Relaxed structures: Pt3Sb

The cell and atoms relaxed within their starting symmetry. The learned potential PET-MAD chose the sites of any additives.

The crystal (Pt3Sb), relaxed in r2SCAN:
{"group": "I4/mmm", "cell": {"a": 3.95, "c": 17.231}, "sites": [["Pt", "4c", 0, 0.5, 0], ["Pt", "4d", 0, 0.5, 0.25], ["Pt", "4e", 0, 0, 0.3865], ["Sb", "4e", 0, 0, 0.1359]]}
